Relaxed structures from a DFT study of these cases:
- bulk polar (Pca21) Hf0.5Zr0.5O2; ordered alloy, stress-free
- bulk fluorite-type CoSi2; stress-free
- a shorted capacitor of polar (Pca21) Hf0.5Zr0.5O2 (001) between Co-ended CoSi2(001) electrodes; 8 cation planes thick, ordered alloy, fluorite-type CoSi2 strained to fit the film, abrupt single-domain model

They can include metastable forms, forms that only their symmetry keeps from distorting, and reference structures, such as a clean host or a free molecule. Many lattices were held, and may come from another functional. Learned potentials proposed many of the starting structures, and made any amorphous part.

A periodic stack of film and electrode (16 Co, 16 Hf, 63 O, 24 Si and 16 Zr atoms), relaxed in r2SCAN+rVV10 with its third lattice vector free:
135
Lattice="5.2469 5.0351 0 -5.2438 5.0351 0 2.68 2.4564 29.6572" pbc="T T T"
O -1.956 5.948 0.403
O 0.675 1.618 0.54
O 3.309 5.936 0.523
O 0.699 6.679 0.539
O -1.245 3.582 1.038
O -3.89 4.004 1.184
O 1.351 4.031 1.176
O -1.244 8.593 1.182
Hf 0.163 2.626 2.41
Zr -2.47 5.003 2.428
Zr 2.795 4.989 2.466
Hf 0.178 7.68 2.47
O -0.664 5.923 2.995
O -3.296 6.736 3.012
O 1.948 6.727 3.04
O 4.587 5.933 3.051
O -1.375 3.586 3.619
O 1.229 4.011 3.671
O -1.357 8.617 3.686
O 1.244 9.075 3.683
Hf -0.176 4.962 4.942
Zr 2.439 2.639 4.98
Hf 5.07 4.963 4.973
Zr 2.451 7.673 4.97
O -1.966 5.904 5.503
O 3.278 5.907 5.522
O 0.644 6.716 5.531
O 0.652 1.677 5.557
O -1.243 3.585 6.175
O 1.346 4.036 6.193
O -1.251 8.618 6.202
O 1.352 9.057 6.198
Hf 0.165 2.652 7.477
Zr -2.457 4.985 7.484
Zr 2.787 4.982 7.493
Hf 0.166 7.686 7.48
O -0.657 5.93 8.049
O -3.282 6.752 8.022
O 1.96 6.751 8.023
O 4.589 5.932 8.052
O -1.362 3.588 8.706
O 1.238 4.034 8.714
O -1.357 8.622 8.717
O 1.241 9.073 8.713
Zr 2.441 2.64 10.007
Hf -0.182 4.971 9.99
Hf 5.065 4.971 9.992
Zr 2.443 7.676 10.003
O 0.629 1.706 10.54
O -1.986 5.894 10.517
O 3.259 5.894 10.516
O 0.63 6.742 10.538
O -1.259 3.583 11.232
O 1.339 4.045 11.234
O -1.258 8.619 11.237
O 1.342 9.078 11.233
Hf 0.172 2.649 12.493
Zr -2.45 4.989 12.512
Zr 2.795 4.988 12.513
Hf 0.174 7.685 12.492
O -3.235 6.807 12.949
O -0.608 5.88 12.983
O 4.636 5.879 12.982
O 2.009 6.805 12.952
O 1.261 4.053 13.755
O -1.328 8.596 13.756
O 3.915 8.597 13.751
O 1.262 9.087 13.754
Zr 2.433 2.623 14.968
Hf -0.201 4.985 14.968
Hf 5.046 4.985 14.969
Zr 2.437 7.654 14.965
O 3.135 5.75 15.247
O -2.111 5.754 15.242
O 0.517 6.871 15.277
O 5.757 6.877 15.267
O 1.285 4.084 16.283
O -1.311 8.567 16.291
O 3.931 8.572 16.281
O 1.288 9.111 16.278
Zr 2.792 5.039 17.348
O -0.49 5.7 17.314
O 4.766 5.696 17.303
O -3.103 6.961 17.288
O 2.152 6.957 17.3
Hf 0.185 7.591 17.298
Hf 5.418 7.598 17.293
Zr 2.783 10.081 17.342
Co 2.461 2.517 19.059
Co -0.128 4.995 19.056
Co 5.158 5.029 19.051
Co 2.512 7.586 19.058
Si 3.815 3.767 20.344
Si 1.174 3.766 20.406
Si -1.463 6.277 20.396
Si 1.191 6.28 20.389
Si 3.817 6.297 20.398
Si 6.43 6.282 20.438
Si 1.203 8.816 20.399
Si 3.818 8.802 20.425
Co 2.514 5.039 21.782
Co -0.122 7.524 21.77
Co 5.128 7.522 21.846
Co 2.509 10.081 21.847
Si 3.816 3.761 23.107
Si 1.176 8.795 23.143
Si 1.212 3.774 23.158
Si -1.413 6.293 23.203
Si 1.189 6.279 23.169
Si 3.799 6.279 23.203
Si 6.439 6.282 23.231
Si 3.817 8.799 23.208
Co 2.544 2.601 24.638
Co 5.093 4.923 24.629
Co -0.075 4.99 24.594
Co 2.45 7.581 24.595
Si -1.377 6.301 25.809
Si 3.767 6.266 25.791
Si 6.435 6.286 25.777
Si 1.183 6.285 25.951
Si 3.811 8.806 26.049
Si 1.171 3.775 26.153
Si 3.811 3.772 26.248
Si 1.202 8.785 26.157
Co 5.081 7.351 27.268
Co 2.523 10.252 27.271
Co 2.422 5.206 27.4
Co -0.068 7.359 27.43
O -1.423 6.277 28.378
O 3.715 6.331 28.365
O 6.406 6.264 28.351
Zr 5.106 5.156 29.569
Hf 7.749 7.349 29.617
Hf 2.528 7.435 29.595
Zr 5.125 10.133 29.567
